Relaxed structures from a DFT study of interstitial O near the interface of amorphous HfO2 on amorphous In3GaZn2O8

They can include metastable forms and reference structures, such as a clean host or a free molecule. Learned potentials proposed many of the starting structures, and made any amorphous part.

A periodic cell (Ga10Hf40In30O161Zn20, charge +1, net moment 1 μB), relaxed in r2SCAN:
261
Lattice="11 0 0 0 11 0 0 0 26.6804" pbc="T T T"
O 4.358 5.736 0.328
In 1.723 9.242 0.259
O 5.06 0.009 0.518
Ga 0.846 4.072 0.74
O 3.474 8.258 0.728
In 9.634 1.824 0.941
O 10.514 5.384 0.91
Zn 5.048 1.875 1.073
O 0.411 7.774 1.129
O 7.004 5.304 1.427
Zn 6.91 7.392 1.422
O 7.418 9.639 1.478
O 8.86 7.335 1.608
In 9.619 9.384 1.788
O 0.595 2.601 1.92
O 0.704 10.199 1.912
In 1.888 0.935 1.969
O 1.946 5.047 1.975
In 4.853 9.505 1.952
In 3.653 6.507 2.096
Zn 7.21 0.421 2.22
In 8.885 5.245 2.325
O 3.567 2.146 2.427
Zn 5.909 4.118 2.43
Ga 0.732 6.443 2.406
O 9.234 0.398 2.47
O 6.419 2.275 2.482
O 9.146 3.182 2.75
O 5.38 7.61 2.761
O 3.122 10.4 2.957
Zn 3.017 3.796 3.272
O 2.115 7.32 3.314
O 4.591 5.017 3.462
O 5.773 10.715 3.525
O 10.511 5.894 3.663
In 1.538 9.231 3.72
Zn 4.229 0.856 3.845
Zn 7.738 2.417 3.924
O 10.268 9.076 3.901
In 10.993 3.369 3.965
O 7.894 5.607 4.231
O 0.684 1.262 4.285
In 9.941 0.116 4.5
In 5.755 6.569 4.637
In 9.226 7.359 4.631
O 1.85 3.928 4.777
O 7.993 0.665 4.905
O 7.271 8.073 4.897
In 6.609 9.925 5.283
O 3.504 1.318 5.522
O 7.019 3.076 5.637
O 9.778 3.646 5.619
O 3.834 6.907 5.724
Ga 8.07 4.622 5.834
O 1.826 9.278 5.803
In 1.532 1.1 6.236
In 2.594 5.253 6.185
O 6.304 5.482 6.319
O 4.744 9.688 6.378
O 10.619 0.022 6.535
O 9.888 7.851 6.544
Ga 3.341 8.46 6.569
Zn 5.456 3.563 6.83
Ga 4.271 0.402 6.944
In 7.614 1.407 6.874
Zn 0.24 9.161 6.963
O 7.434 10.343 7.181
O 5.583 1.566 7.451
O 3.786 4.206 7.479
O 8.781 5.201 7.504
O 0.988 5.492 7.454
In 10.581 3.923 7.618
O 2.718 0.286 7.905
O 0.814 2.208 7.939
Ga 9.129 6.964 7.917
O 9.053 2.288 8.015
Zn 6.274 6.066 8.098
O 2.866 8.078 8.344
In 10.272 0.586 8.598
O 6.267 4.105 8.742
O 7.522 7.475 8.717
Zn 1.425 6.686 8.941
O 0.437 9.742 8.877
In 6.942 9.529 8.992
O 10.394 6.964 9.274
Zn 2.094 1.973 9.373
Zn 5.458 1.324 9.471
In 4.277 4.419 9.538
In 2.573 9.845 9.51
In 8.008 3.444 9.569
O 5.011 10.401 9.559
O 8.968 10.001 9.661
O 5.258 6.415 9.755
O 7.292 1.501 9.916
O 3.956 2.408 9.887
O 9.991 4.149 9.863
O 2.623 5.617 10.197
Ga 10.471 8.751 10.247
O 10.214 1.27 10.591
O 2.193 0.468 10.733
O 1.314 7.949 10.724
Ga 9.792 5.868 10.772
In 3.699 7.28 10.838
In 6.943 7.003 11.01
O 6.612 9.044 11.096
In 8.405 0.363 11.226
O 1.607 2.968 11.169
O 7.971 5.162 11.175
O 9.106 7.594 11.295
O 3.509 9.18 11.526
Ga 5.145 10.108 11.575
In 10.599 3.034 11.731
Zn 0.653 0.363 11.837
In 3.533 1.903 11.937
O 10.739 9.644 12.014
O 4.022 4.063 12.083
In 2.016 4.793 12.09
O 5.418 0.877 12.173
O 10.83 5.213 12.178
O 8.293 2.389 12.372
O 5.202 6.811 12.454
In 1.331 8.348 12.797
O 8.03 10.512 13.037
Zn 8.045 4.731 13.067
In 9.088 8.682 13.11
O 10.801 1.479 13.185
Ga 4.88 5.16 13.25
O 2.282 6.483 13.379
O 2.621 0.977 13.575
O 7.839 2.19 13.604
O 5.244 9.854 13.626
O 6.378 4.294 13.771
O 1.205 3.872 13.931
O 7.663 7.388 13.891
O 10.677 7.533 13.908
Zn 5.855 8.025 13.947
Hf 6.424 0.458 14.21
O 9.32 4.599 14.421
Hf 0.103 5.627 14.424
Zn 3.437 10.362 14.351
Hf 1.216 1.997 14.726
O 2.269 8.78 14.656
Zn 9.796 0.72 14.769
O 4.286 5.317 15.011
O 5.218 1.973 15.056
O 8.11 0.309 15.436
Hf 3.126 6.998 15.389
O 0.514 10.944 15.382
Zn 8.313 6.729 15.577
O 4.908 7.995 15.645
O 10.462 2.409 15.709
Hf 5.841 3.913 15.743
O 1.534 5.856 15.942
O 2.491 2.424 16.228
O 5.847 10.802 16.16
O 10.04 5.981 16.267
O 3.127 10.756 16.288
O 7.507 2.791 16.354
Hf 9.28 3.87 16.438
O 6.985 5.45 16.378
Hf 1.392 9.752 16.692
Hf 4.363 1.25 16.83
O 7.667 7.993 16.98
Hf 5.819 8.963 17.18
Hf 7.802 0.927 17.331
O 4.714 3.432 17.336
O 2.522 7.864 17.288
O 10.821 8.314 17.379
O 0.132 4.117 17.619
Hf 0.649 6.445 17.712
O 9.506 10.704 17.673
Hf 2.014 3.34 17.924
O 8.631 4.652 18.215
O 5.953 1.285 18.314
O 9.241 2.088 18.27
Hf 7.078 6.026 18.347
Hf 9.052 8.828 18.323
O 5.329 7.401 18.403
O 4.506 9.907 18.52
O 7.235 10.037 18.507
O 1.308 10.685 18.479
O 3.377 1.911 18.669
O 2.198 5.187 18.748
O 0.905 2.141 19.134
Hf 10.493 0.575 19.248
Hf 5.254 3.013 19.44
Hf 10.046 3.684 19.449
O 5.994 4.837 19.368
Hf 3.625 8.156 19.372
O 10.681 5.88 19.52
O 8.351 7.203 19.468
O 1.495 7.716 19.728
O 10.024 9.487 19.996
Hf 5.913 10.709 20.031
Hf 2.517 0.683 20.081
O 6.839 2.441 20.503
O 4.529 1.043 20.721
O 9.831 1.948 20.725
O 8.715 4.518 20.741
Hf 1.536 5.782 20.662
O 3.637 6.593 20.667
O 2.73 9.708 20.726
O 5.099 9.041 20.905
O 0.653 0.186 21.011
O 0.495 3.998 21.047
O 4.297 3.693 21.138
Hf 9.298 6.364 21.141
Hf 0.715 9.079 21.19
O 7.348 10.666 21.379
O 2.312 1.929 21.713
O 0.11 6.985 21.888
Hf 7.498 3.479 21.997
Hf 0.333 2.147 22.086
O 8.027 7.622 22.086
Hf 4.413 5.491 22.215
O 6.424 5.2 22.391
O 2.274 5.638 22.548
Hf 4.16 2.147 22.648
Hf 3.917 9.131 22.585
Hf 8.214 9.534 22.664
O 1.972 8.564 22.82
O 10.228 9.405 22.794
O 4.208 0.028 23.111
O 8.874 5.381 23.092
O 6.198 2.356 23.258
O 8.902 2.616 23.287
O 4.815 7.368 23.279
O 4.045 4.05 23.623
O 0.614 0.668 23.727
O 0.447 3.248 23.82
Hf 7.27 6.588 23.803
Hf 1.359 6.869 23.832
O 7.286 8.648 24.268
O 8.622 10.921 24.261
Hf 9.734 4.201 24.543
O 3.221 1.829 24.556
Hf 7.528 1.705 24.687
Hf 10.515 10.246 24.688
O 6.14 0.182 24.928
O 10.941 5.905 24.91
O 3.746 9.194 24.858
O 5.767 5.788 24.996
O 2.809 6.3 25.062
O 0.589 8.498 25.24
Hf 4.133 0.113 25.256
Hf 1.186 1.888 25.269
O 8.066 3.5 25.514
O 8.406 6.264 25.507
Hf 3.872 4.31 25.593
Hf 4.495 7.376 25.582
Hf 7.291 9.88 26.073
O 10.852 0.56 26.205
O 10.617 3.117 26.202
O 9.298 9.142 26.224
O 5.307 3.142 26.347
O 2.188 3.495 26.291
Zn 6.775 4.689 26.3
Hf 10.039 7.104 26.354
O 2.39 0.302 26.512
O 6.042 8.287 26.56
O 7.928 0.949 26.655

A periodic cell (Ga10Hf40In30O161Zn20, charge +2), relaxed in r2SCAN:
261
Lattice="11 0 0 0 11 0 0 0 26.6804" pbc="T T T"
O 4.361 5.75 0.329
In 1.722 9.246 0.254
O 5.067 0.013 0.513
Ga 0.843 4.075 0.74
O 3.474 8.269 0.726
In 9.638 1.824 0.934
O 10.512 5.386 0.907
Zn 5.045 1.873 1.081
O 0.411 7.777 1.131
O 7.008 5.309 1.42
Zn 6.909 7.394 1.421
O 7.416 9.649 1.48
O 8.857 7.339 1.607
In 9.618 9.385 1.778
O 0.601 2.602 1.92
O 0.702 10.208 1.9
In 1.896 0.941 1.964
O 1.949 5.059 1.963
In 4.85 9.515 1.952
In 3.647 6.521 2.096
Zn 7.211 0.426 2.231
In 8.886 5.243 2.322
O 3.576 2.143 2.449
Zn 5.897 4.123 2.408
Ga 0.729 6.443 2.409
O 9.239 0.4 2.455
O 6.434 2.284 2.46
O 9.16 3.185 2.75
O 5.378 7.619 2.757
O 3.12 10.408 2.96
Zn 3.015 3.807 3.254
O 2.106 7.324 3.324
O 4.591 5.026 3.454
O 5.761 10.725 3.527
O 10.506 5.892 3.663
In 1.524 9.24 3.694
Zn 4.208 0.854 3.883
Zn 7.736 2.443 3.904
O 10.261 9.077 3.894
In 10.998 3.351 3.974
O 7.894 5.599 4.236
O 0.704 1.245 4.291
In 9.942 0.121 4.48
In 5.75 6.569 4.626
In 9.216 7.36 4.613
O 1.847 3.952 4.753
O 7.988 0.673 4.859
O 7.265 8.071 4.893
In 6.597 9.922 5.269
O 3.54 1.292 5.593
O 6.995 3.085 5.623
O 9.754 3.596 5.628
O 3.822 6.933 5.702
Ga 8.06 4.62 5.839
O 1.816 9.381 5.78
In 1.554 0.966 6.236
In 2.585 5.271 6.161
O 6.302 5.496 6.321
O 4.763 9.686 6.429
O 10.58 0.002 6.525
O 9.888 7.805 6.538
Ga 3.318 8.495 6.532
In 7.64 1.415 6.809
Zn 5.453 3.565 6.837
Zn 0.214 9.14 6.944
Ga 4.316 0.4 7.037
O 7.456 10.354 7.149
O 0.98 5.45 7.444
O 5.637 1.584 7.513
O 3.785 4.233 7.463
O 8.777 5.147 7.53
In 10.594 3.874 7.603
O 0.802 2.144 7.927
Ga 9.131 6.915 7.91
O 2.74 0.242 7.964
O 8.991 2.259 8.078
Zn 6.161 6.101 8.081
O 2.759 8.077 8.255
In 10.263 0.584 8.588
O 7.509 7.449 8.694
O 6.232 4.143 8.764
Zn 1.44 6.666 8.91
In 6.946 9.513 8.946
O 0.39 9.736 8.86
Zn 2.131 1.88 9.322
O 10.401 6.951 9.267
Zn 5.565 1.418 9.526
In 4.225 4.428 9.526
In 2.507 9.746 9.54
In 8.005 3.547 9.561
O 8.934 10.021 9.64
O 5.147 10.493 9.567
O 5.178 6.455 9.756
O 3.959 2.397 9.87
O 10.011 4.16 9.864
O 2.58 5.616 10.211
Ga 10.456 8.746 10.236
O 7.287 1.722 10.274
O 10.214 1.248 10.598
O 2.188 0.422 10.732
O 1.294 8.015 10.72
Ga 9.81 5.876 10.779
In 6.931 6.991 10.9
In 3.674 7.177 11.086
O 6.658 9.029 11.099
O 1.61 2.93 11.174
O 7.999 5.194 11.223
In 8.441 0.292 11.255
O 9.119 7.608 11.273
O 3.564 9.168 11.452
Ga 5.183 10.094 11.535
In 10.596 3.035 11.674
Zn 0.654 0.368 11.845
In 3.508 1.866 11.906
O 10.691 9.665 12.026
O 4.019 4.03 12.069
In 2.009 4.755 12.099
O 5.373 0.846 12.234
O 10.841 5.209 12.189
O 5.327 6.732 12.474
O 8.4 2.224 12.554
In 1.295 8.355 12.793
In 9.067 8.641 13.1
O 8.005 10.462 13.082
O 10.758 1.491 13.181
Zn 7.953 5.157 13.209
O 2.534 6.569 13.161
Ga 4.877 5.094 13.252
O 2.569 0.949 13.55
O 7.695 2.264 13.605
O 5.243 9.79 13.624
O 6.397 4.253 13.794
O 1.22 3.889 13.949
O 7.711 7.229 13.889
O 10.681 7.487 13.873
Zn 5.893 7.974 13.944
Hf 6.369 0.43 14.211
Zn 3.425 10.344 14.314
O 9.283 4.545 14.423
Hf 0.03 5.577 14.422
O 2.261 8.761 14.623
Hf 1.208 2 14.726
Zn 9.829 0.653 14.824
O 4.274 5.291 15
O 5.201 1.965 15.086
O 8.089 0.427 15.404
Hf 3.15 7.015 15.36
O 0.533 10.92 15.371
O 4.94 7.966 15.644
O 10.462 2.388 15.704
Zn 8.316 6.737 15.672
Hf 5.81 3.913 15.79
O 1.515 5.91 15.851
O 2.482 2.39 16.224
O 5.855 10.781 16.155
O 10.028 5.963 16.266
O 3.141 10.72 16.258
O 7.479 2.821 16.392
O 6.926 5.48 16.403
Hf 9.275 3.848 16.454
Hf 1.404 9.732 16.709
Hf 4.346 1.218 16.844
O 7.677 8.042 16.962
Hf 5.816 8.963 17.19
Hf 7.793 0.95 17.345
O 2.527 7.862 17.251
O 4.654 3.443 17.357
O 10.823 8.309 17.373
O 0.159 4.124 17.59
Hf 0.669 6.437 17.687
O 9.496 10.72 17.653
Hf 2.044 3.339 17.921
O 9.248 2.114 18.243
O 8.64 4.672 18.205
O 5.947 1.289 18.306
Hf 9.06 8.841 18.331
Hf 7.067 6.023 18.379
O 5.343 7.408 18.421
O 4.504 9.92 18.513
O 7.234 10.048 18.514
O 1.312 10.69 18.469
O 3.375 1.884 18.667
O 2.207 5.202 18.719
O 0.912 2.155 19.122
Hf 10.501 0.59 19.236
Hf 10.069 3.705 19.443
O 5.996 4.821 19.381
Hf 3.643 8.166 19.404
Hf 5.245 3 19.46
O 10.694 5.892 19.499
O 8.356 7.216 19.463
O 1.518 7.731 19.72
O 10.034 9.509 19.983
Hf 5.914 10.713 20.042
Hf 2.517 0.689 20.099
O 6.845 2.431 20.494
O 4.532 1.054 20.724
O 9.837 1.964 20.701
O 8.718 4.527 20.722
Hf 1.547 5.794 20.653
O 3.648 6.584 20.663
O 2.732 9.721 20.736
O 5.09 9.042 20.901
O 0.648 0.198 21.002
O 0.502 4.011 21.035
O 4.293 3.695 21.144
Hf 9.306 6.369 21.141
Hf 0.718 9.086 21.192
O 7.344 10.664 21.385
O 2.309 1.937 21.719
O 0.12 6.994 21.869
Hf 7.507 3.48 21.987
Hf 0.326 2.155 22.09
O 8.031 7.621 22.08
Hf 4.417 5.496 22.23
O 6.43 5.198 22.389
O 2.275 5.644 22.542
Hf 3.915 9.138 22.603
Hf 4.162 2.156 22.66
Hf 8.217 9.531 22.666
O 1.974 8.57 22.821
O 10.233 9.404 22.785
O 4.21 0.036 23.11
O 8.886 5.383 23.077
O 6.206 2.359 23.246
O 8.917 2.617 23.269
O 4.817 7.373 23.275
O 4.049 4.054 23.631
O 0.613 0.676 23.719
O 0.454 3.258 23.816
Hf 7.278 6.586 23.802
Hf 1.365 6.871 23.834
O 7.291 8.645 24.267
O 8.629 10.92 24.251
Hf 9.737 4.209 24.541
O 3.224 1.834 24.559
Hf 7.538 1.702 24.674
Hf 10.521 10.249 24.684
O 6.145 0.186 24.92
O 10.947 5.908 24.908
O 3.752 9.199 24.854
O 5.772 5.795 24.994
O 2.814 6.306 25.058
O 0.591 8.499 25.237
Hf 4.138 0.119 25.26
Hf 1.189 1.893 25.265
O 8.061 3.502 25.491
O 8.418 6.254 25.497
Hf 3.869 4.319 25.603
Hf 4.503 7.382 25.587
Hf 7.293 9.887 26.073
O 10.859 0.561 26.197
O 10.616 3.12 26.198
O 9.298 9.143 26.219
O 2.187 3.498 26.292
Zn 6.777 4.685 26.295
O 5.299 3.157 26.367
Hf 10.042 7.105 26.354
O 2.396 0.307 26.512
O 7.937 0.952 26.639
O 6.047 8.294 26.56

A periodic cell (Ga10Hf40In30O161Zn20, charge +2, net moment 2 μB), relaxed in r2SCAN:
261
Lattice="11 0 0 0 11 0 0 0 26.6804" pbc="T T T"
O 7.878 0.88 0.045
O 4.357 5.687 0.318
In 1.722 9.233 0.265
O 5.061 10.984 0.526
Ga 0.845 4.06 0.742
O 3.464 8.215 0.711
In 9.637 1.806 0.94
O 10.501 5.374 0.896
Zn 4.979 1.877 1.031
O 0.372 7.767 1.142
O 6.983 5.298 1.429
Zn 6.908 7.369 1.458
O 7.428 9.564 1.481
O 8.836 7.319 1.623
In 9.69 9.338 1.78
O 0.552 2.604 1.914
O 0.733 10.179 1.926
O 1.931 5.017 2.005
In 4.795 9.47 1.953
Zn 7.173 0.412 2.072
In 1.841 0.943 2.067
In 3.654 6.455 2.091
In 8.877 5.215 2.318
O 9.184 0.332 2.433
O 3.54 2.161 2.393
Zn 5.902 4.095 2.446
Ga 0.731 6.431 2.419
O 6.364 2.228 2.474
O 9.102 3.149 2.745
O 5.375 7.582 2.752
O 3.141 10.4 2.986
Zn 2.993 3.771 3.336
O 2.127 7.305 3.297
O 4.577 4.984 3.478
O 5.839 10.684 3.452
O 10.516 5.824 3.667
Zn 4.33 0.886 3.752
In 1.577 9.21 3.774
Zn 7.706 2.357 3.904
O 10.296 9.041 3.887
In 10.94 3.398 3.98
O 0.685 1.257 4.195
O 7.894 5.593 4.218
In 9.962 0.083 4.485
In 9.23 7.344 4.644
In 5.752 6.551 4.658
O 8.015 0.64 4.907
O 1.829 3.805 4.876
O 7.265 8.051 4.9
In 6.655 9.919 5.301
O 3.524 1.376 5.392
O 7.018 3.063 5.604
O 9.754 3.566 5.699
Ga 8.067 4.612 5.821
O 3.866 6.868 5.754
O 1.87 9.179 5.843
In 1.544 1.37 6.151
In 2.616 5.223 6.217
O 6.3 5.439 6.338
O 4.746 9.695 6.312
O 10.695 0.111 6.501
O 9.87 7.969 6.52
Ga 3.395 8.421 6.6
Ga 4.236 0.412 6.778
In 7.665 1.439 6.847
Zn 5.475 3.569 6.823
Zn 0.273 9.223 6.939
O 7.441 10.38 7.233
O 5.584 1.54 7.356
O 8.784 5.313 7.429
O 0.995 5.602 7.413
O 3.792 4.144 7.506
In 10.57 4.052 7.665
O 2.735 0.408 7.836
O 0.798 2.329 7.898
Ga 9.138 7.065 7.892
Zn 6.425 6.017 8.126
O 8.875 2.203 8.298
O 2.977 8.115 8.432
In 10.329 0.622 8.553
O 7.548 7.537 8.733
O 6.346 4.02 8.795
O 0.464 9.768 8.862
Zn 1.378 6.726 8.952
In 7.053 9.585 9.084
Zn 5.287 1.272 9.232
O 10.386 7.078 9.247
Zn 2.091 2.06 9.324
In 2.579 9.958 9.436
In 4.34 4.438 9.545
O 5.003 10.389 9.61
O 5.343 6.378 9.743
In 8.069 3.534 9.799
O 10.091 4.324 9.771
O 8.991 10.198 9.773
O 3.977 2.439 9.896
O 2.659 5.667 10.138
Ga 10.491 8.83 10.273
O 10.591 1.285 10.496
O 6.895 1.371 10.46
In 3.739 7.377 10.579
O 2.311 0.541 10.717
O 1.251 7.952 10.748
Ga 9.831 5.987 10.776
O 1.683 3.105 11.111
In 6.968 7.032 11.067
O 6.622 9.05 11.146
O 8.038 5.293 11.187
O 9.144 7.722 11.302
In 8.84 0.619 11.422
O 3.466 9.163 11.509
Ga 5.116 10.029 11.529
O 6.28 1.972 11.609
In 10.702 3.124 11.651
O 8.649 2.776 11.753
Zn 0.831 0.386 11.905
In 3.417 2.048 11.918
O 4.04 4.128 12.076
In 2.056 4.943 12.058
O 10.76 9.748 12.052
O 5.421 0.975 12.249
O 10.895 5.328 12.158
O 5.224 6.84 12.447
In 1.33 8.357 12.8
Zn 8.116 4.239 12.941
In 9.091 8.798 13.114
O 8.019 10.708 13.052
O 10.759 1.465 13.154
Ga 4.988 5.176 13.223
O 2.574 1.006 13.52
O 2.24 6.508 13.453
O 5.158 9.968 13.537
O 6.412 4.162 13.736
O 1.179 3.883 13.869
O 10.654 7.588 13.923
Zn 5.776 8.087 13.908
O 7.63 7.666 13.983
Hf 6.418 0.408 14.334
O 9.286 4.65 14.397
Hf 0.084 5.669 14.387
Zn 3.35 10.4 14.361
Hf 1.156 2.049 14.705
O 2.251 8.793 14.68
Zn 9.801 0.69 14.778
O 5.239 1.941 15.049
O 4.351 5.339 14.977
Hf 3.118 6.983 15.381
O 0.509 10.954 15.386
O 8.11 0.335 15.476
Zn 8.306 6.745 15.507
O 4.882 8.034 15.619
O 10.417 2.423 15.682
Hf 5.854 3.917 15.725
O 1.528 5.835 15.937
O 5.799 10.735 16.137
O 2.468 2.427 16.197
O 7.524 2.786 16.318
O 7.026 5.43 16.346
O 10.032 6.003 16.256
O 3.102 10.771 16.296
Hf 9.266 3.923 16.408
Hf 1.37 9.743 16.69
Hf 4.343 1.251 16.83
O 7.657 7.941 17.021
Hf 5.818 8.913 17.189
O 4.717 3.409 17.304
O 2.51 7.85 17.293
Hf 7.825 0.948 17.379
O 10.815 8.311 17.384
O 0.115 4.106 17.601
Hf 0.639 6.435 17.696
O 9.514 10.695 17.686
Hf 1.994 3.328 17.908
O 8.632 4.641 18.212
O 5.948 1.273 18.288
O 9.23 2.07 18.312
Hf 7.099 6.016 18.328
Hf 9.047 8.816 18.33
O 5.302 7.362 18.383
O 4.507 9.88 18.519
O 7.234 10.035 18.493
O 1.308 10.669 18.489
O 3.367 1.902 18.654
O 2.189 5.166 18.738
O 0.891 2.132 19.127
Hf 10.494 0.554 19.27
O 5.996 4.821 19.336
Hf 5.253 3.006 19.423
Hf 10.056 3.67 19.448
Hf 3.601 8.135 19.351
O 10.679 5.861 19.517
O 8.352 7.186 19.479
O 1.483 7.701 19.728
O 10.019 9.471 20.007
Hf 5.909 10.684 20.028
Hf 2.521 0.658 20.07
O 6.831 2.418 20.49
O 4.527 1.019 20.709
O 9.836 1.935 20.75
O 8.715 4.495 20.734
Hf 1.534 5.764 20.651
O 3.63 6.578 20.651
O 2.735 9.684 20.721
O 5.111 9.025 20.909
O 0.663 0.167 21.018
O 0.498 3.983 21.047
O 4.297 3.673 21.12
Hf 9.301 6.34 21.139
Hf 0.717 9.059 21.191
O 7.36 10.651 21.365
O 2.319 1.913 21.7
O 0.109 6.969 21.892
Hf 7.505 3.449 21.985
Hf 0.351 2.131 22.089
O 8.036 7.603 22.09
Hf 4.413 5.473 22.19
O 6.425 5.168 22.377
O 2.278 5.62 22.537
Hf 4.156 2.129 22.636
Hf 3.924 9.108 22.578
Hf 8.212 9.519 22.655
O 1.975 8.546 22.821
O 10.221 9.397 22.799
O 4.191 0.011 23.108
O 8.867 5.344 23.092
O 6.196 2.334 23.259
O 8.869 2.591 23.32
O 4.821 7.335 23.269
O 4.045 4.033 23.6
O 0.615 0.648 23.739
O 0.44 3.225 23.82
Hf 7.265 6.553 23.783
Hf 1.363 6.848 23.817
O 7.262 8.623 24.255
O 8.597 10.896 24.291
Hf 9.731 4.165 24.549
O 3.224 1.826 24.554
Hf 7.488 1.701 24.702
Hf 10.512 10.226 24.691
O 6.128 0.154 24.922
O 10.941 5.881 24.894
O 3.775 9.164 24.851
O 5.772 5.761 24.992
O 2.819 6.278 25.05
Hf 4.119 0.091 25.25
O 0.586 8.473 25.244
Hf 1.189 1.861 25.286
O 8.402 6.24 25.499
O 8.082 3.451 25.577
Hf 3.873 4.268 25.569
Hf 4.494 7.34 25.575
Hf 7.289 9.833 26.012
O 10.83 0.537 26.216
O 10.624 3.096 26.197
O 9.289 9.107 26.218
O 5.333 3.091 26.284
O 2.186 3.486 26.289
Zn 6.777 4.675 26.298
Hf 10.043 7.072 26.325
O 2.382 0.281 26.495
O 6.064 8.258 26.579
